Relaxed structures from a DFT study of gaseous GeCl3(dmp); name: trichloro(3-dimethylaminopropyl)germane

They can include metastable forms and fragments. An ion may have rearranged or come apart. Learned potentials proposed many of the starting structures.

The neutral form of GeCl3(dmp) (5 C, 3 Cl, 1 Ge, 12 H and 1 N atoms, singlet), relaxed in ωB97X-D3(BJ):
22
pbc="F F F"
Ge 0.222 0.42 -2.135
Cl 0.186 -1.689 -2.456
Cl -1.755 1.227 -2.149
Cl 0.972 1.146 -4.034
C 1.518 1.148 -0.891
C 1.623 0.516 0.493
C 0.276 0.468 1.205
N -0.666 -0.386 0.481
C -0.41 -1.801 0.741
C -2.048 -0.071 0.836
H 2.469 1.086 -1.441
H 1.26 2.219 -0.825
H 2.048 -0.497 0.412
H 2.334 1.098 1.103
H -0.144 1.486 1.237
H 0.398 0.134 2.256
H -1.093 -2.415 0.138
H 0.614 -2.073 0.457
H -0.559 -2.049 1.812
H -2.258 -0.292 1.902
H -2.732 -0.666 0.213
H -2.255 0.99 0.646

The cation of GeCl3(dmp) (5 C, 3 Cl, 1 Ge, 12 H and 1 N atoms, charge +1, doublet), relaxed in ωB97X-D3(BJ):
22
pbc="F F F"
Ge 0.525 0.32 -2.428
Cl 1.176 -1.706 -2.469
Cl -1.603 0.258 -2.176
Cl 0.935 1.245 -4.268
C 1.368 1.248 -0.949
C 1.56 0.462 0.353
C 0.366 0.439 1.317
N -0.763 -0.399 0.936
C -0.589 -1.805 0.653
C -2.106 0.111 1.099
H 2.357 1.527 -1.346
H 0.822 2.191 -0.789
H 1.914 -0.56 0.147
H 2.368 0.939 0.93
H -0.02 1.452 1.494
H 0.707 0.031 2.289
H -0.999 -2.015 -0.349
H 0.468 -2.086 0.692
H -1.174 -2.382 1.389
H -2.319 0.16 2.184
H -2.826 -0.555 0.61
H -2.169 1.125 0.682

The anion of GeCl3(dmp) (5 C, 3 Cl, 1 Ge, 12 H and 1 N atoms, charge -1, doublet), relaxed in ωB97X-D3(BJ):
22
pbc="F F F"
Ge -0.425 0.091 -2.058
Cl 0.862 -1.948 -2.282
Cl -0.984 2.398 -1.709
Cl -1.536 -0.137 -4.016
C -1.799 -0.648 -0.841
C -1.552 -0.371 0.641
C -0.113 -0.673 1.063
N 0.84 0.22 0.408
C 0.833 1.558 0.978
C 2.19 -0.322 0.414
H -2.751 -0.211 -1.174
H -1.822 -1.729 -1.049
H -1.791 0.682 0.863
H -2.23 -0.979 1.268
H 0.137 -1.702 0.758
H -0.006 -0.617 2.171
H 1.471 2.218 0.372
H -0.175 1.986 0.953
H 1.207 1.554 2.027
H 2.593 -0.412 1.448
H 2.854 0.345 -0.159
H 2.199 -1.304 -0.075

The neutral form of GeCl2(dmp) (5 C, 2 Cl, 1 Ge, 12 H and 1 N atoms, doublet), relaxed in ωB97X-D3(BJ):
21
pbc="F F F"
Ge -0.966 1.372 -1.12
Cl -2.088 -0.13 -2.243
Cl -1.862 3.29 -1.766
C -1.579 1.184 0.743
C -1.089 -0.127 1.354
C 0.417 -0.296 1.148
N 0.75 -0.327 -0.283
C 2.09 0.183 -0.563
C 0.565 -1.654 -0.867
H -1.206 2.056 1.303
H -2.678 1.251 0.717
H -1.627 -0.976 0.901
H -1.306 -0.163 2.435
H 0.936 0.566 1.596
H 0.795 -1.205 1.655
H 2.26 0.188 -1.649
H 2.874 -0.436 -0.084
H 2.181 1.216 -0.197
H -0.442 -2.029 -0.647
H 1.312 -2.37 -0.473
H 0.664 -1.594 -1.96

The cation of GeCl2(dmp) (5 C, 2 Cl, 1 Ge, 12 H and 1 N atoms, charge +1, singlet), relaxed in ωB97X-D3(BJ):
21
pbc="F F F"
Ge -0.9 1.052 -0.9
Cl -1.634 0.322 -2.723
Cl -0.001 2.93 -1.183
C -1.867 0.818 0.75
C -1.001 -0.157 1.574
C 0.467 -0.063 1.15
N 0.577 -0.163 -0.349
C 1.927 0.248 -0.823
C 0.287 -1.552 -0.814
H -1.943 1.808 1.224
H -2.885 0.448 0.569
H -1.366 -1.188 1.459
H -1.068 0.073 2.647
H 0.887 0.916 1.429
H 1.092 -0.847 1.602
H 1.939 0.251 -1.921
H 2.671 -0.47 -0.447
H 2.16 1.253 -0.453
H -0.743 -1.834 -0.563
H 0.988 -2.243 -0.324
H 0.413 -1.6 -1.901

The anion of GeCl2(dmp) (5 C, 2 Cl, 1 Ge, 12 H and 1 N atoms, charge -1, singlet), relaxed in ωB97X-D3(BJ):
21
pbc="F F F"
Ge 1.909 2.127 -2.353
Cl 3.992 1.59 -1.478
Cl 1.156 3.483 -0.61
C 0.964 0.49 -1.654
C 1.264 0.047 -0.227
C 0.3 -0.998 0.339
N -1.107 -0.597 0.323
C -1.951 -1.658 0.827
C -1.345 0.647 1.035
H -0.11 0.725 -1.767
H 1.178 -0.329 -2.368
H 1.292 0.927 0.435
H 2.281 -0.375 -0.18
H 0.377 -1.927 -0.254
H 0.612 -1.255 1.381
H -3.013 -1.373 0.742
H -1.747 -1.905 1.897
H -1.795 -2.575 0.236
H -0.791 1.475 0.571
H -1.045 0.587 2.108
H -2.419 0.891 0.995
